Relaxed structures: I4/mmm In(001) on I4/mcm Co2B(101)

6 cells of In(001) on 4 of Co2B(101), with [100] along [10-1]; the film is strained by −0.9% and −1.8% in the plane and +3.3% along its normal. The learned potential PET-MAD placed the film on the substrate, for up to three pairs of terminations. DFT then relaxed up to 6 Å on each side of the interface, with the rest of the substrate held and the rest of the film rigid, and the same atoms of each slab alone.

The interface (B28Co56In30), relaxed in r2SCAN+rVV10:
114
Lattice="5.1771 3.9182 0 -5.9308 7.8363 0 0 0 35.84" pbc="T T F"
Co -1.991 3.618 7.102
Co 2.08 3.618 7.102
Co -4.956 7.536 7.102
Co -0.885 7.536 7.102
B 2.011 1.522 7.364
B -0.954 5.44 7.364
B 3.117 5.44 7.364
B 0.151 9.358 7.364
Co -0.025 2.024 7.626
Co -2.99 5.943 7.626
Co 1.081 5.943 7.626
Co -1.884 9.861 7.626
Co -0.025 4.101 8.708
Co 4.047 4.101 8.708
Co -2.99 8.019 8.708
Co 1.081 8.019 8.708
B 0.905 0.685 8.97
B -2.06 4.603 8.97
B 2.011 4.603 8.97
B -0.955 8.521 8.97
Co 1.942 2.508 9.232
Co -1.024 6.426 9.232
Co 3.047 6.426 9.232
Co 0.082 10.344 9.232
Co -0.131 1.944 10.314
Co -3.097 5.862 10.314
Co 0.974 5.862 10.314
Co -1.991 9.78 10.314
B 0.905 3.766 10.576
B 4.976 3.766 10.576
B -2.06 7.684 10.576
B 2.011 7.684 10.576
Co -1.131 4.269 10.838
Co 2.941 4.269 10.838
Co -4.096 8.187 10.838
Co -0.025 8.187 10.838
Co 1.835 2.427 11.92
Co -1.131 6.345 11.92
Co 2.941 6.345 11.92
Co -0.025 10.263 11.92
B -0.201 2.929 12.182
B 3.87 2.929 12.182
B -3.166 6.847 12.182
B 0.905 6.847 12.182
Co -0.27 0.834 12.444
Co -3.236 4.752 12.444
Co 0.836 4.752 12.444
Co -2.13 8.67 12.444
Co -1.239 4.187 13.532
Co 2.836 4.185 13.526
Co -4.202 8.102 13.53
Co -0.132 8.105 13.533
B -1.3 2.097 13.778
B 2.771 2.097 13.779
B -4.267 6.013 13.786
B -0.193 6.017 13.774
Co 0.737 2.59 14.049
Co 1.84 6.507 14.047
Co -2.236 6.497 14.052
Co -1.122 10.418 14.052
Co -0.374 0.743 15.097
Co -3.368 4.661 15.123
Co 0.71 4.663 15.107
Co -2.244 8.579 15.1
B 2.75 5.165 15.429
B -4.287 9.078 15.447
B -1.339 5.166 15.471
B -0.227 9.074 15.473
Co -1.354 3.069 15.67
Co 2.714 3.064 15.66
Co -4.349 6.978 15.668
Co -0.273 6.97 15.668
Co 1.732 6.452 16.734
Co 0.644 2.547 16.766
Co -2.38 6.449 16.785
B -1.289 8.261 16.844
Co -1.242 10.369 16.824
B 0.565 0.501 16.884
B -2.391 4.356 16.873
B 1.67 4.42 16.871
Co 3.721 4.84 17.187
Co -3.294 8.771 17.23
Co -0.351 4.847 17.254
Co 0.747 8.72 17.3
In 2.558 3.08 18.738
In -4.54 7.113 18.786
In -0.827 2.726 18.874
In 0.772 6.44 19.099
In -2.237 5.297 19.186
In -1.336 8.671 19.224
In 3.105 5.1 21.112
In 0.351 3.657 21.529
In -3.372 9.178 21.465
In 1.538 8.142 21.604
In -0.486 10.909 21.574
In -1.287 6.62 21.681
In 0.373 1.526 23.971
In 2.962 3.485 23.971
In -1.604 4.138 23.971
In 0.985 6.097 23.971
In -3.581 6.75 23.971
In -0.992 8.709 23.971
In 0.679 3.805 26.365
In 3.267 5.764 26.365
In -1.298 6.417 26.365
In 1.29 8.376 26.365
In -3.275 9.03 26.365
In -0.687 10.989 26.365
In 0.373 1.524 28.772
In 2.962 3.483 28.772
In -1.604 4.136 28.772
In 0.985 6.095 28.772
In -3.581 6.748 28.772
In -0.992 8.707 28.772

The strained slab of I4/mmm In(001) alone (In30), relaxed in r2SCAN+rVV10:
30
Lattice="5.1771 3.9182 0 -5.9308 7.8363 0 0 0 23.04" pbc="T T F"
In 0.369 1.544 6.551
In 2.958 3.503 6.551
In -1.608 4.156 6.551
In 0.981 6.115 6.551
In -3.585 6.768 6.551
In -0.996 8.727 6.551
In 0.675 3.83 9.047
In 3.263 5.789 9.047
In -1.302 6.442 9.047
In 1.286 8.401 9.047
In -3.279 9.054 9.047
In -0.691 11.013 9.047
In 0.369 1.545 11.519
In 2.957 3.504 11.519
In -1.609 4.157 11.519
In 0.98 6.116 11.519
In -3.585 6.769 11.519
In -0.997 8.728 11.519
In 0.674 3.824 13.914
In 3.263 5.783 13.914
In -1.303 6.436 13.914
In 1.286 8.395 13.914
In -3.28 9.048 13.914
In -0.691 11.007 13.914
In 0.369 1.542 16.32
In 2.957 3.501 16.32
In -1.608 4.154 16.32
In 0.98 6.114 16.32
In -3.585 6.767 16.32
In -0.997 8.726 16.32
